Relaxed surfaces of CuAlSi2As4 (I-4)

Miller indices refer to the conventional cell with roughly a = 5.6 Å, c = 10.9 Å. A slab's termination, or an adsorbate's site, needn't be the most stable one. Unless it was free, the lattice is the bulk crystal's, which may come from another functional.

A (110) slab (3 Al, 12 As, 3 Cu and 6 Si atoms), relaxed in r2SCAN with the first 8 atoms held:
24
Lattice="6.7246 0 0 -2.1334 6.3772 0 0 0 24.0224" pbc="T T F"
As 0.079 2.36 10.999
Cu 0 0 11.056
Si 2.296 3.189 11.056
As 2.378 5.554 11.112
Si 3.362 0 13.02
As 3.33 2.374 13.023
Al -1.067 3.189 13.02
As -1.033 5.655 13.017
As 2.299 5.714 6.842
As -0.048 2.44 7.086
Si 6.355 0.206 7.677
Cu 1.98 3.536 7.66
Al 1.328 6.331 8.988
As 3.425 2.434 9.128
Si -1.036 3.182 9.059
As -1.015 5.553 9.113
As 2.376 5.532 14.924
Si -0.016 0.075 14.982
As 0.154 2.449 15.061
Cu 2.65 3.068 15.253
Si 5.063 3.342 16.302
Al 3.011 0.378 16.412
As -1.277 5.607 17.011
As 3.352 2.477 17.544

A (001) slab (6 Al, 24 As, 6 Cu and 12 Si atoms), relaxed in r2SCAN with the first 16 atoms held:
48
Lattice="7.858 0 0 0 7.858 0 0 0 29.197" pbc="T T F"
Si 0 0 12.527
Cu 3.929 0 12.527
Cu 0 3.929 12.527
Si 3.929 3.929 12.527
As 1.968 0.057 13.842
As 1.961 3.872 13.842
As 5.897 3.986 13.842
As 5.89 7.801 13.842
Si 1.964 1.964 15.256
Al 5.893 1.964 15.256
Al 1.964 5.893 15.256
Si 5.893 5.893 15.256
As 0.057 1.961 16.67
As 3.872 1.968 16.67
As 3.986 5.89 16.67
As 7.801 5.897 16.67
Si 3.911 0.871 7.439
Si 0.018 3.058 7.439
Cu 0.072 0.841 7.647
Cu 3.857 3.088 7.647
As 1.898 4.144 8.234
As 2.031 7.643 8.234
As 5.869 0.042 8.415
As 5.918 3.887 8.415
Al 1.964 1.964 9.575
Si 1.964 5.893 9.828
Al 5.893 5.893 9.822
Si 5.893 1.964 9.872
As 0.013 1.979 11.202
As 3.916 1.95 11.202
As 0.053 5.887 11.216
As 3.876 5.9 11.216
Si 3.93 0 17.979
Cu 7.857 0 18.016
Cu 3.93 3.929 18.016
Si 7.857 3.929 17.979
As 5.85 0.042 19.31
As 5.937 3.887 19.31
As 1.922 3.972 19.307
As 2.007 7.815 19.307
Si 5.893 1.964 20.727
Si 1.964 5.893 20.726
Al 1.964 1.964 20.794
Al 5.893 5.893 20.798
As 7.785 1.261 22.117
As 4.002 2.668 22.117
As 3.854 5.188 22.118
As 0.075 6.599 22.118

A (102) slab (6 Al, 24 As, 6 Cu and 12 Si atoms), relaxed in r2SCAN with the first 16 atoms held:
48
Lattice="5.5564 0 0 0 15.5765 0 0 0 24.0002" pbc="T T F"
Si 0 3.824 11.025
As 4.125 5.71 11.016
Al 0 7.718 11.025
As 4.13 9.73 11.031
Cu 0 11.612 11.025
As 4.21 13.552 10.963
Si 0 15.506 11.025
As 4.205 1.881 11.09
As 1.432 3.781 12.91
Cu 2.778 1.842 12.972
Si 2.778 5.736 12.972
As 1.427 7.687 13.037
Si 2.778 9.63 12.972
As 1.347 11.516 12.963
Al 2.778 13.524 12.972
As 1.351 15.536 12.977
As 4.21 5.811 6.581
As 3.967 2.07 6.854
As 3.954 13.628 6.964
As 4.001 9.578 7.109
Cu 5.01 0.092 7.603
Si 4.991 3.933 7.681
Si 5.044 7.577 7.785
Al 5.132 11.695 7.766
Cu 3.15 5.821 8.812
Al 2.81 1.895 8.98
Si 2.851 13.644 8.995
As 1.321 15.493 9.043
As 1.368 4 9.078
As 1.472 7.611 9.06
Si 2.723 9.678 9.094
As 1.496 11.67 9.197
As 4.283 1.756 14.806
Al 5.523 3.847 14.909
As 4.132 5.892 14.893
As 4.275 9.533 14.878
Si 0.037 15.343 14.947
Si 0.053 11.553 15.013
As 4.174 13.463 15.004
Cu 0.345 7.613 15.174
Si 2.387 1.844 16.033
Si 2.219 5.898 16.263
Al 2.293 9.556 16.392
Cu 2.299 13.467 16.399
As 1.369 3.792 16.932
As 1.308 15.556 16.889
As 1.104 11.538 17.063
As 1.316 7.59 17.444

A (103) slab (8 Al, 32 As, 8 Cu and 16 Si atoms), relaxed in r2SCAN with the first 22 atoms held:
64
Lattice="10.3425 0 0 2.9851 10.7044 0 0 0 26.3152" pbc="T T F"
As 4.363 0.264 11.273
As 5.856 5.617 11.273
Cu 7.252 3.746 11.636
Cu 8.744 9.098 11.636
As 9.457 4.529 11.954
As 10.95 9.881 11.954
Si 10.931 2.72 12.397
Si 12.423 8.072 12.397
As 2.782 3.511 12.842
As 4.275 8.863 12.842
Si 4.267 1.694 13.158
Si 5.759 7.047 13.158
As 6.434 2.576 13.518
As 7.927 7.928 13.518
Al 7.945 0.668 13.919
Al 9.438 6.021 13.919
As 10.228 1.513 14.317
As 11.721 6.865 14.317
Cu 2.774 4.995 14.679
Cu 4.267 10.347 14.679
As 3.487 0.426 14.998
As 4.98 5.778 14.998
As 4.962 0.245 7.477
As 5.948 5.032 7.705
Si 2.633 0.221 7.899
As 11.725 9.963 7.995
As 10.392 4.296 8.065
Cu 1.542 2.259 8.523
Al 8.027 3.882 8.472
Al 9.457 9.31 8.496
As 3.988 3.603 8.713
As 5.001 8.757 8.781
Cu 2.705 8.333 8.997
Si 6.42 6.8 9.302
Si 5.089 1.6 9.389
As 8.679 7.434 9.786
As 7.293 2.144 9.938
Si 8.781 0.334 10.034
Si 10.26 5.62 9.989
As 0.596 1.307 10.496
As 2.042 6.649 10.46
Al 3.594 4.772 10.845
Al 5.058 10.109 10.869
Si 6.411 3.975 15.446
Si 7.964 9.305 15.403
As 8.601 4.784 15.914
As 10.145 10.13 15.908
Si 9.922 2.855 16.236
Si 11.622 8.245 16.248
As 1.832 3.554 16.392
As 3.549 8.929 16.512
Al 3.576 1.942 16.938
Al 5.199 7.125 17.036
Cu 9.11 6.555 17.348
As 7.415 8.207 17.434
As 5.604 3.188 17.538
Si 2.405 5.395 17.548
Si 0.724 0.135 17.727
Cu 6.739 0.776 17.813
As 9.251 1.557 18.087
As 11.218 7.039 18.214
Si 7.755 10.342 18.505
As 4.515 5.261 18.587
As 2.694 0.734 18.904

A (211) slab (5 Al, 20 As, 5 Cu and 10 Si atoms), relaxed in r2SCAN with the first 14 atoms held:
40
Lattice="6.7246 0 0 -0.1622 10.3412 0 0 0 25.9263" pbc="T T F"
As 2.216 2.24 10.965
Si 3.2 8.102 11.31
As 0.938 8.769 11.588
Si 2.133 4.406 11.916
As 6.641 5.151 12.283
Al 1.067 0.71 12.522
As 5.463 1.465 12.828
Cu 6.562 7.356 13.127
As 4.349 8.139 13.388
Si 5.496 3.66 13.733
As 3.234 4.327 14.011
Si 4.267 10.305 14.339
As 2.212 0.709 14.706
Al 3.2 6.609 14.944
As 2.187 3.688 7.398
As 0.913 0.038 7.86
Si 3.97 2.353 7.908
As 6.488 6.785 8.21
Al 3.286 0.078 8.289
Cu 1.748 5.655 8.661
Si 1.072 2.214 8.837
As 5.658 3.063 9.265
Si -0.022 8.737 9.418
Al 5.647 5.405 10.005
As 4.508 9.522 9.979
As 3.238 5.909 10.429
Cu 4.431 1.498 10.624
As 0.872 7.344 15.126
Cu 2.406 2.942 15.827
As -0.012 3.634 15.817
Si 0.983 9.403 16.266
As 5.344 10.228 16.462
Si 6.628 5.864 16.66
Al 4.933 2.277 16.837
As 4.448 6.593 17.098
Cu 3.74 8.824 17.459
Si 2.956 4.943 17.759
As 3.026 2.723 18.226
As 1.65 8.765 18.463
As 1.161 6.239 18.642
